Relaxed structures from a DFT study of interstitial H near the interface of SiO2 on Si(001) (model 2)

They can include metastable forms and reference structures, such as a clean host or a free molecule. Learned potentials proposed many of the starting structures, and made any amorphous part.

A periodic cell (H7O84Si167, charge -1), relaxed in r2SCAN:
258
Lattice="12.1738 0 0 0 12.1738 0 0.0833 -0.0539 29.9199" pbc="T T T"
H 12.103 8.231 0.086
Si 9.034 6.963 0.18
Si 6.972 10.745 0.522
Si 4.04 5.24 0.6
O 7.818 7.937 0.663
Si 0.886 0.413 0.8
O 8.587 5.585 0.911
O 3.792 6.783 1.033
H 3.483 1.231 1.117
Si 10.018 3.015 1.087
Si 11.127 7.769 1.082
O 1.997 11.427 1.137
Si 4.87 1.76 1.179
Si 12.152 4.105 1.228
Si 10.863 11.649 1.264
Si 7.277 8.849 1.93
O 2.947 9.1 1.878
Si 6.104 0.059 2.19
Si 8.697 4.604 2.218
Si 1.09 2.337 2.289
Si 4.699 3.766 2.32
Si 3.493 7.64 2.388
Si 2.471 10.566 2.441
Si 9.882 1.159 2.484
Si 12.005 6.079 2.463
Si 10.946 9.659 2.468
Si 6.693 4.279 3.508
Si 5.544 7.995 3.486
Si 7.886 0.663 3.623
Si 8.988 9.192 3.622
Si 4.316 11.501 3.599
Si 2.928 3.012 3.652
Si 1.754 6.678 3.696
Si 10.231 5.466 3.82
Si 0.597 10.224 3.821
Si 11.612 1.816 3.873
Si 6.093 6.127 4.883
Si 3.646 1.172 4.959
Si 7.273 2.486 4.973
Si 2.363 4.838 5.036
Si 9.602 7.355 5.046
Si 4.904 9.714 4.998
Si 8.454 11 5.013
Si 0.017 12.109 5.125
Si 10.94 3.662 5.153
Si 1.191 8.433 5.162
Si 5.457 1.832 6.339
Si 4.26 5.48 6.301
Si 1.868 0.567 6.409
Si 9.079 3.035 6.416
Si 7.82 6.703 6.399
Si 11.472 7.889 6.429
Si 3.075 9.095 6.397
Si 6.669 10.358 6.396
Si 10.304 11.54 6.399
Si 0.591 4.272 6.477
Si 6.07 0.013 7.731
Si 4.857 3.661 7.71
Si 3.656 7.273 7.741
Si 9.713 1.196 7.757
Si 1.227 2.401 7.766
Si 8.474 4.873 7.76
Si 12.121 6.091 7.814
Si 7.251 8.531 7.765
Si 10.912 9.73 7.779
Si 2.461 10.924 7.768
Si 7.898 0.582 9.107
Si 11.563 1.779 9.114
Si 3.047 3.038 9.114
Si 6.666 4.247 9.123
Si 1.813 6.714 9.12
Si 5.442 7.916 9.133
Si 9.085 9.117 9.123
Si 0.601 10.334 9.111
Si 4.272 11.572 9.118
Si 10.298 5.459 9.15
Si 3.654 1.204 10.492
Si 7.273 2.388 10.466
Si 10.929 3.6 10.464
Si 2.428 4.874 10.458
Si 6.084 6.098 10.476
Si 9.711 7.315 10.49
Si 1.211 8.537 10.506
Si 4.854 9.758 10.492
Si 8.51 10.945 10.49
Si 12.181 12.135 10.509
Si 9.105 2.956 11.815
Si 0.589 4.248 11.792
Si 4.263 5.48 11.82
Si 6.683 10.367 11.846
Si 1.849 0.564 11.876
Si 5.472 1.789 11.871
Si 7.898 6.725 11.854
Si 11.533 7.936 11.855
Si 3.031 9.185 11.87
Si 10.352 11.5 11.871
Si 1.244 2.439 13.142
Si 8.494 4.821 13.097
Si 12.119 6.07 13.136
Si 3.682 7.334 13.144
Si 9.706 1.131 13.214
Si 4.897 3.656 13.182
Si 7.342 8.598 13.222
Si 10.974 9.719 13.327
Si 6.028 12.126 13.272
Si 2.425 10.944 13.355
Si 1.801 6.732 14.388
Si 11.599 1.784 14.453
Si 3.076 3.038 14.508
Si 6.739 4.26 14.536
Si 10.269 5.418 14.47
Si 5.511 7.957 14.517
Si 7.87 0.513 14.607
Si 9.13 9.159 14.706
Si 0.597 10.342 14.773
Si 4.263 11.5 14.761
Si 2.541 4.979 15.707
Si 10.981 3.59 15.779
Si 6.35 6.199 15.82
Si 7.409 2.44 15.864
Si 9.402 7.107 15.874
Si 12.15 0.138 16.029
Si 3.663 1.286 15.972
Si 1.169 8.345 15.981
Si 4.863 9.566 16.129
Si 8.485 10.974 16.166
O 7.867 6.649 16.436
Si 0.609 4.476 16.972
Si 4.226 6.029 17.044
Si 11.491 7.289 17.125
Si 5.571 1.984 17.204
Si 9.373 2.59 17.194
Si 10.104 0.252 17.266
Si 3.221 8.222 17.318
Si 1.793 0.91 17.36
O 12.113 5.851 17.604
Si 6.754 9.945 17.56
O 5.336 3.332 18.084
O 6.024 0.835 18.249
H 2.172 11.947 18.237
Si 1.466 2.999 18.543
O 11.355 8.116 18.507
O 9.209 3.375 18.646
Si 4.289 4.398 18.713
O 3.038 8.53 18.924
O 2.912 3.595 19.03
Si 6.035 11.603 19.036
O 9.91 10.145 19.247
O 8.865 7.816 19.405
Si 7.313 8.367 19.358
Si 10.499 11.641 19.431
O 6.285 7.102 19.506
Si 10.271 8.616 19.575
O 4.551 11.374 19.65
O 0.515 2.93 19.846
O 12.076 11.682 19.848
O 4.897 4.929 20.11
Si 8.964 3.219 20.249
O 7.095 11.707 20.259
O 7.941 1.989 20.47
Si 2.98 8.326 20.54
H 7.112 9.19 20.573
O 9.673 0.078 20.684
Si 5.42 6.348 20.68
O 2.331 0.009 20.802
O 8.294 4.516 20.946
Si 8.141 0.488 21.032
O 10.359 2.9 20.992
O 4.122 7.267 21.016
O 1.481 7.903 20.96
O 11.004 8.564 20.996
Si 3.672 11.281 21.004
Si 0.757 12.081 21.184
Si 11.942 2.752 21.268
O 3.292 9.736 21.252
O 0.174 1.279 21.793
Si 0.069 7.84 21.763
O 6.373 5.977 21.942
O 11.806 6.298 21.858
O 4.55 11.79 22.249
Si 7.42 4.774 22.306
O 0.638 10.926 22.275
O 0.206 3.807 22.379
H 7.935 0.383 22.476
O 6.679 3.382 22.714
Si 12.166 5.261 23.056
O 0.141 8.594 23.202
O 8.361 5.196 23.558
Si 12.227 10.17 23.565
O 1.32 5.818 23.725
Si 4.603 0.06 23.803
O 5.019 1.617 23.813
O 10.706 10.688 23.788
Si 6.25 2.618 24.088
O 10.927 5.276 24.083
O 3.142 11.973 24.45
Si 9.521 4.764 24.626
O 5.702 11.397 24.622
O 7.457 1.734 24.727
O 9.627 3.144 24.733
O 3.393 4.618 24.739
O 8.197 10.661 24.776
O 5.541 6.348 24.859
O 6.318 8.87 24.905
O 0.973 10.504 24.854
Si 9.735 11.06 25.032
O 5.859 3.764 25.14
Si 1.973 5.551 25.211
O 9.758 0.499 25.26
Si 6.713 10.375 25.335
Si 8.914 1.874 25.425
Si 4.799 4.981 25.357
H 2.94 6.684 25.463
Si 2.385 10.997 25.495
O 1.194 4.062 25.634
Si 6.016 7.565 25.804
O 3.335 9.738 25.848
O 9.225 5.41 26.084
O 10.277 10.126 26.228
O 0.895 6.474 26.258
O 7.37 7.194 26.615
O 0.435 1.599 26.786
Si 1.366 2.978 26.79
O 2.848 2.329 26.925
O 4.887 7.91 26.905
O 2.099 11.735 26.897
O 8.754 2.21 27
O 4.718 5.118 26.993
O 6.637 10.51 26.969
H 3.635 2.864 27.056
Si 8.266 6.009 27.237
Si 3.701 8.945 27.224
Si 0.859 0.276 27.643
Si 0.995 7.38 27.555
O 11.991 8.545 27.584
Si 11.101 9.895 27.59
O 7.291 4.822 27.771
O 2.391 8.215 27.802
O 11.928 11.273 27.826
O 5.439 2.914 28.036
Si 5.738 4.513 28.075
O 5.455 0.266 28.245
O 0.932 3.735 28.159
O 4.365 10.005 28.296
Si 5.767 10.834 28.326
O 9.25 0.155 28.499
Si 8.834 1.72 28.521
O 9.104 6.62 28.496
O 0.897 6.343 28.843
O 9.963 9.803 28.776
Si 5.815 1.663 28.991
O 1.209 0.756 29.162
O 7.409 1.792 29.276
Si 1.227 4.811 29.292
O 9.817 2.654 29.404
O 5.404 5.144 29.525
Si 9.344 11.102 29.587
O 2.811 4.677 29.724

A periodic cell (H7O84Si167, charge -1), relaxed in r2SCAN:
258
Lattice="12.1738 0 0 0 12.1738 0 0.0833 -0.0539 29.9199" pbc="T T T"
H 12.159 8.13 0.103
Si 9.07 6.931 0.211
Si 7.019 10.744 0.54
O 7.863 7.937 0.647
Si 4.146 5.206 0.676
Si 0.92 0.35 0.798
Si 10.048 2.964 1.019
O 8.58 5.583 0.967
O 3.854 6.756 1.048
H 3.597 1.245 1.071
Si 11.17 7.708 1.103
O 2.052 11.387 1.133
Si 4.983 1.778 1.2
Si 0.024 4.032 1.2
Si 10.898 11.581 1.233
Si 7.313 8.832 1.925
O 2.989 9.064 1.889
Si 6.161 0.044 2.213
Si 8.741 4.544 2.217
Si 1.133 2.279 2.285
Si 9.919 1.113 2.439
Si 4.762 3.74 2.393
Si 3.539 7.609 2.404
Si 2.518 10.533 2.444
Si 12.053 6.005 2.453
Si 10.993 9.613 2.466
Si 6.759 4.242 3.549
Si 5.591 7.967 3.493
Si 7.943 0.637 3.63
Si 9.028 9.155 3.615
Si 4.357 11.478 3.601
Si 2.957 2.972 3.664
Si 1.792 6.635 3.692
Si 10.277 5.404 3.816
Si 0.637 10.191 3.82
Si 11.637 1.771 3.852
Si 6.136 6.1 4.895
Si 3.675 1.136 4.968
Si 7.318 2.444 4.997
Si 2.393 4.802 5.042
Si 9.638 7.31 5.029
Si 4.939 9.687 4.999
Si 8.494 10.964 5.011
Si 0.042 12.074 5.118
Si 10.974 3.609 5.153
Si 1.222 8.395 5.155
Si 5.486 1.801 6.345
Si 4.292 5.45 6.3
Si 1.888 0.537 6.407
Si 9.116 3.004 6.431
Si 7.86 6.678 6.403
Si 11.498 7.856 6.42
Si 3.103 9.066 6.39
Si 6.701 10.334 6.395
Si 10.334 11.51 6.4
Si 0.617 4.238 6.477
Si 4.881 3.633 7.711
Si 3.679 7.245 7.737
Si 6.091 12.158 7.734
Si 9.738 1.163 7.762
Si 1.249 2.37 7.767
Si 8.501 4.848 7.763
Si 12.14 6.06 7.807
Si 7.279 8.508 7.762
Si 10.935 9.697 7.773
Si 2.479 10.893 7.763
Si 7.916 0.56 9.108
Si 11.582 1.754 9.116
Si 3.065 3.014 9.111
Si 6.686 4.227 9.122
Si 1.829 6.691 9.113
Si 5.462 7.894 9.126
Si 9.106 9.099 9.121
Si 0.618 10.307 9.107
Si 4.285 11.548 9.116
Si 10.318 5.439 9.151
Si 3.663 1.182 10.49
Si 7.285 2.368 10.464
Si 10.941 3.577 10.461
Si 2.437 4.852 10.452
Si 6.096 6.078 10.473
Si 9.723 7.297 10.486
Si 1.22 8.512 10.501
Si 4.865 9.734 10.487
Si 8.523 10.925 10.489
Si 12.192 12.11 10.506
Si 9.113 2.943 11.812
Si 0.596 4.231 11.787
Si 4.267 5.464 11.812
Si 7.908 6.714 11.848
Si 6.69 10.35 11.839
Si 1.851 0.55 11.873
Si 5.479 1.774 11.865
Si 11.538 7.922 11.852
Si 3.036 9.167 11.863
Si 10.359 11.487 11.869
Si 1.239 2.425 13.143
Si 8.496 4.81 13.089
Si 12.114 6.052 13.127
Si 3.679 7.317 13.139
Si 9.71 1.121 13.21
Si 4.894 3.64 13.174
Si 7.348 8.585 13.216
Si 10.971 9.707 13.322
Si 2.421 10.929 13.346
Si 6.03 12.111 13.261
Si 1.789 6.722 14.376
Si 11.589 1.785 14.461
Si 3.073 3.025 14.503
Si 6.733 4.258 14.521
Si 10.263 5.411 14.468
Si 5.511 7.948 14.503
Si 7.869 0.504 14.595
Si 9.126 9.156 14.708
Si 4.257 11.493 14.743
Si 0.587 10.338 14.766
Si 2.525 4.968 15.693
Si 7.395 2.434 15.838
Si 10.954 3.588 15.794
Si 6.339 6.192 15.811
Si 9.392 7.1 15.87
Si 12.138 0.134 16.029
Si 3.654 1.269 15.966
Si 1.144 8.338 15.964
Si 4.852 9.564 16.1
Si 8.483 10.981 16.165
O 7.856 6.639 16.429
Si 0.596 4.472 16.964
Si 4.204 6.032 17.022
Si 11.472 7.282 17.133
Si 5.562 1.985 17.183
Si 9.327 2.591 17.203
Si 10.095 0.268 17.274
Si 3.199 8.231 17.274
Si 1.784 0.898 17.357
Si 6.726 9.97 17.535
O 12.114 5.85 17.604
O 5.305 3.339 18.049
O 6.049 0.864 18.242
H 2.154 11.94 18.243
Si 1.445 2.989 18.53
O 11.311 8.093 18.521
O 9.076 3.354 18.656
Si 4.257 4.397 18.685
O 2.99 8.576 18.866
O 2.888 3.592 19.024
Si 6.025 11.627 19.021
O 9.893 10.177 19.187
Si 7.254 8.4 19.328
O 6.214 7.137 19.428
O 8.808 7.857 19.396
Si 10.49 11.662 19.444
Si 10.219 8.65 19.555
O 4.536 11.435 19.635
O 0.48 2.919 19.824
O 12.064 11.682 19.884
O 4.873 4.938 20.076
O 7.098 11.691 20.23
Si 8.875 3.208 20.27
Si 2.925 8.372 20.479
O 7.869 1.983 20.562
Si 5.353 6.387 20.605
H 7.023 9.193 20.556
O 9.645 0.088 20.685
O 2.34 0.046 20.833
O 10.304 2.879 20.935
O 4.03 7.268 20.938
O 1.419 7.996 20.908
O 8.24 4.524 20.979
O 10.934 8.651 20.986
Si 3.679 11.304 21.002
Si 8.109 0.461 21.069
Si 11.878 2.735 21.229
O 3.29 9.756 21.201
Si 0.76 12.087 21.216
O 11.782 6.371 21.742
Si 12.189 7.934 21.724
O 0.162 1.297 21.798
O 6.301 6.074 21.879
O 0.081 3.847 22.317
Si 7.32 4.868 22.291
O 0.693 10.929 22.302
O 4.6 11.719 22.252
H 7.879 0.297 22.499
O 6.542 3.517 22.739
Si 11.994 5.31 22.929
O 0.095 8.62 23.187
O 8.2 5.378 23.554
Si 0.065 10.202 23.609
O 4.967 1.614 23.711
O 1.128 5.771 23.73
Si 4.693 0.028 23.796
O 10.806 10.85 23.867
O 10.772 5.422 23.956
Si 6.029 2.76 24.084
O 3.262 11.897 24.485
O 9.413 0.67 24.56
O 9.484 3.295 24.575
Si 9.389 4.894 24.556
O 5.874 11.48 24.616
O 1.091 10.426 24.849
O 7.213 2.107 24.945
O 5.294 3.856 24.994
O 5.599 6.462 24.98
O 6.402 8.969 25.005
O 3.177 5.404 25.096
Si 8.814 1.967 25.223
Si 1.584 5.401 25.22
O 8.363 10.711 25.172
Si 9.927 11.277 25.218
Si 4.693 5.232 25.512
Si 6.834 10.474 25.452
Si 2.463 10.948 25.513
O 0.983 3.928 25.596
Si 6.106 7.686 25.915
O 3.394 9.692 25.934
O 9.212 5.489 26.053
O 10.483 9.789 26.077
O 1.121 6.554 26.251
H 10.569 12.06 26.283
O 2.929 2.395 26.488
Si 1.399 2.842 26.739
O 7.424 7.269 26.747
O 0.461 1.5 26.814
O 8.995 2.114 26.849
O 2.16 11.716 26.901
O 4.959 7.961 27.021
H 3.652 2.61 27.086
O 4.734 5.229 27.132
O 6.555 10.574 27.068
Si 8.294 6.024 27.265
Si 3.759 8.975 27.343
Si 11.132 9.741 27.513
Si 0.867 0.144 27.654
O 7.307 4.802 27.721
Si 1.105 7.352 27.656
O 12.05 8.396 27.702
O 2.478 8.182 27.913
O 12.024 11.083 27.871
O 5.37 2.945 28.045
O 1.216 3.628 28.13
Si 5.77 4.526 28.129
O 5.367 0.307 28.336
Si 8.929 1.689 28.383
O 4.338 10.039 28.438
Si 5.733 10.886 28.43
O 9.292 0.12 28.499
O 9.168 6.533 28.539
O 9.962 9.738 28.701
O 1.014 6.2 28.813
Si 5.863 1.706 28.984
O 7.466 1.836 29.055
O 1.228 0.688 29.154
O 9.871 2.623 29.329
Si 1.371 4.69 29.311
Si 9.393 11.036 29.531
O 5.527 5.106 29.616
O 2.931 4.599 29.801

A periodic cell (H7O84Si167, net moment 1 μB), relaxed in r2SCAN:
258
Lattice="12.1738 0 0 0 12.1738 0 0.0833 -0.0539 29.9199" pbc="T T T"
H 12.065 8.184 0.043
Si 9.024 6.935 0.212
Si 7.02 10.75 0.569
Si 4.085 5.241 0.663
O 7.818 7.934 0.653
Si 0.927 0.414 0.822
O 8.553 5.559 0.917
O 3.836 6.793 1.041
H 3.515 1.24 1.084
Si 10.039 3.003 1.079
Si 11.126 7.745 1.093
O 2.036 11.42 1.118
Si 4.902 1.76 1.208
Si 12.173 4.079 1.228
Si 10.904 11.644 1.259
O 2.978 9.101 1.858
Si 7.301 8.834 1.953
Si 6.132 0.061 2.224
Si 8.717 4.583 2.231
Si 1.131 2.33 2.303
Si 4.732 3.757 2.362
Si 3.526 7.652 2.404
Si 2.502 10.563 2.439
Si 9.908 1.152 2.476
Si 12.044 6.065 2.455
Si 10.976 9.653 2.462
Si 6.73 4.269 3.534
Si 5.572 7.998 3.501
Si 7.921 0.661 3.639
Si 9.018 9.184 3.622
Si 4.334 11.498 3.613
Si 2.956 3.004 3.68
Si 1.788 6.677 3.699
Si 10.259 5.457 3.81
Si 0.628 10.22 3.818
Si 11.634 1.812 3.874
Si 6.118 6.126 4.889
Si 3.672 1.165 4.977
Si 7.3 2.478 4.99
Si 2.388 4.84 5.047
Si 9.64 7.347 5.043
Si 4.929 9.713 5.011
Si 8.484 10.992 5.017
Si 0.042 12.103 5.127
Si 10.961 3.66 5.155
Si 1.214 8.431 5.166
Si 4.286 5.481 6.309
Si 1.887 0.563 6.418
Si 5.481 1.829 6.355
Si 9.105 3.034 6.426
Si 7.852 6.7 6.397
Si 11.499 7.884 6.439
Si 3.097 9.094 6.402
Si 6.696 10.359 6.403
Si 10.33 11.537 6.405
Si 0.611 4.269 6.483
Si 6.094 0.011 7.743
Si 4.878 3.662 7.72
Si 3.677 7.272 7.748
Si 9.736 1.195 7.761
Si 1.247 2.398 7.771
Si 8.499 4.875 7.764
Si 12.146 6.089 7.819
Si 7.279 8.53 7.764
Si 10.938 9.727 7.783
Si 2.479 10.921 7.775
Si 7.921 0.583 9.114
Si 11.581 1.779 9.118
Si 3.066 3.038 9.118
Si 6.687 4.251 9.128
Si 1.836 6.714 9.127
Si 5.466 7.918 9.133
Si 9.107 9.119 9.125
Si 0.62 10.334 9.116
Si 4.29 11.571 9.124
Si 10.32 5.461 9.153
Si 3.669 1.205 10.495
Si 7.293 2.391 10.468
Si 10.945 3.602 10.467
Si 2.448 4.874 10.463
Si 6.1 6.101 10.479
Si 9.73 7.317 10.492
Si 1.227 8.537 10.51
Si 4.876 9.757 10.494
Si 8.53 10.948 10.492
Si 12.195 12.135 10.513
Si 9.122 2.963 11.819
Si 0.604 4.251 11.792
Si 4.279 5.481 11.824
Si 6.703 10.372 11.848
Si 1.859 0.565 11.876
Si 5.488 1.795 11.87
Si 7.917 6.729 11.856
Si 11.548 7.941 11.859
Si 3.048 9.183 11.867
Si 10.365 11.506 11.874
Si 1.256 2.442 13.14
Si 8.508 4.826 13.102
Si 12.125 6.072 13.133
Si 3.692 7.334 13.149
Si 9.72 1.139 13.215
Si 4.913 3.66 13.188
Si 7.363 8.603 13.222
Si 10.985 9.723 13.325
Si 2.436 10.945 13.345
Si 6.045 12.134 13.271
Si 1.802 6.734 14.387
Si 11.608 1.801 14.457
Si 3.088 3.039 14.505
Si 6.751 4.269 14.545
Si 10.277 5.433 14.476
Si 5.53 7.957 14.509
Si 7.883 0.528 14.61
Si 9.149 9.161 14.711
Si 4.271 11.507 14.746
Si 0.607 10.346 14.765
Si 2.538 4.974 15.702
Si 10.973 3.604 15.79
Si 6.362 6.208 15.822
Si 7.415 2.448 15.876
Si 9.409 7.112 15.887
Si 12.168 0.145 16.018
Si 3.676 1.284 15.966
Si 1.16 8.352 15.978
Si 4.869 9.578 16.099
Si 8.504 10.988 16.157
O 7.873 6.662 16.461
Si 0.606 4.484 16.968
Si 4.226 6.038 17.019
Si 11.492 7.287 17.142
Si 10.117 0.283 17.245
Si 5.57 1.991 17.201
Si 9.373 2.602 17.209
Si 3.227 8.229 17.257
Si 1.808 0.911 17.355
Si 6.748 9.977 17.534
O 12.133 5.857 17.632
O 5.317 3.343 18.076
O 6.009 0.876 18.299
H 2.181 11.97 18.265
Si 1.47 2.998 18.52
O 11.335 8.066 18.568
O 9.213 3.346 18.705
Si 4.268 4.411 18.685
O 3.033 8.557 18.874
O 2.895 3.615 19.049
Si 6.042 11.618 19.026
O 9.928 10.189 19.196
Si 7.256 8.419 19.34
O 8.815 7.878 19.447
Si 10.52 11.683 19.398
O 6.251 7.129 19.49
Si 10.225 8.661 19.546
O 4.56 11.357 19.659
O 0.529 2.912 19.859
O 12.092 11.701 19.874
O 4.882 4.928 20.097
Si 8.962 3.221 20.297
O 7.106 11.716 20.258
Si 2.963 8.333 20.463
O 7.957 1.997 20.592
Si 5.38 6.361 20.634
H 7.016 9.213 20.57
O 9.7 0.094 20.678
O 2.353 0.019 20.88
O 1.449 7.892 20.886
Si 8.161 0.462 21.05
O 8.277 4.518 21.006
O 4.064 7.256 20.99
O 10.948 8.664 21.004
Si 3.681 11.251 20.999
O 10.376 2.973 21.071
O 3.227 9.722 21.229
Si 0.769 12.082 21.204
Si 11.957 2.733 21.257
Si 12.206 7.904 21.635
O 0.192 1.284 21.845
O 11.753 6.346 21.761
O 6.304 6.003 21.93
Si 7.313 4.781 22.294
O 0.626 10.896 22.281
O 4.594 11.659 22.261
O 0.25 3.846 22.376
H 7.971 0.297 22.494
O 6.55 3.403 22.708
Si 11.905 5.251 22.901
O 0.195 8.516 23.172
O 8.175 5.193 23.617
Si 12.234 10.133 23.564
O 4.941 1.559 23.743
Si 4.604 -0.013 23.788
O 0.997 5.986 23.834
H 0.856 6.976 23.847
O 10.708 10.618 23.791
O 10.736 5.29 23.962
Si 6.089 2.634 24.059
O 3.137 11.878 24.421
Si 9.361 4.748 24.622
O 9.557 3.143 24.697
O 5.717 11.424 24.681
O 7.318 1.868 24.804
O 8.193 10.576 24.762
O 3.181 5.236 24.928
O 5.537 6.366 24.941
O 0.979 10.415 24.866
O 5.439 3.747 25.026
O 6.251 8.885 24.954
Si 9.71 11.04 25.007
O 9.646 0.493 25.151
Si 1.65 5.412 25.316
Si 8.829 1.877 25.407
Si 6.715 10.375 25.372
Si 4.699 5.09 25.463
Si 2.383 10.955 25.503
O 0.912 4.003 25.561
Si 6.008 7.598 25.88
O 3.299 9.69 25.921
O 9.193 5.421 26.08
O 1.299 6.662 26.25
O 10.294 10.165 26.229
O 2.879 2.554 26.454
Si 1.335 2.921 26.748
O 7.369 7.229 26.663
O 0.424 1.569 26.809
O 2.116 11.774 26.864
O 8.798 2.19 26.983
O 4.839 7.886 26.962
O 6.689 10.504 27
H 3.573 2.567 27.125
O 4.635 5.128 27.073
Si 8.233 6.002 27.264
Si 3.738 8.999 27.333
O 12.014 8.521 27.505
Si 11.099 9.885 27.592
Si 0.875 0.241 27.677
O 7.221 4.8 27.681
Si 1.085 7.469 27.677
O 11.979 11.224 27.839
O 5.362 2.898 28.046
O 2.426 8.317 27.992
O 1.117 3.755 28.087
Si 5.694 4.491 28.116
O 5.521 0.289 28.237
O 4.432 10.063 28.336
Si 5.859 10.866 28.384
O 9.241 0.138 28.495
Si 8.868 1.714 28.518
O 9.091 6.564 28.514
O 0.901 6.283 28.761
O 9.978 9.787 28.768
Si 5.844 1.676 29.026
O 1.258 0.761 29.157
O 7.437 1.877 29.239
Si 1.285 4.776 29.322
O 9.879 2.636 29.374
O 5.445 5.13 29.564
Si 9.369 11.097 29.609
O 2.861 4.705 29.736
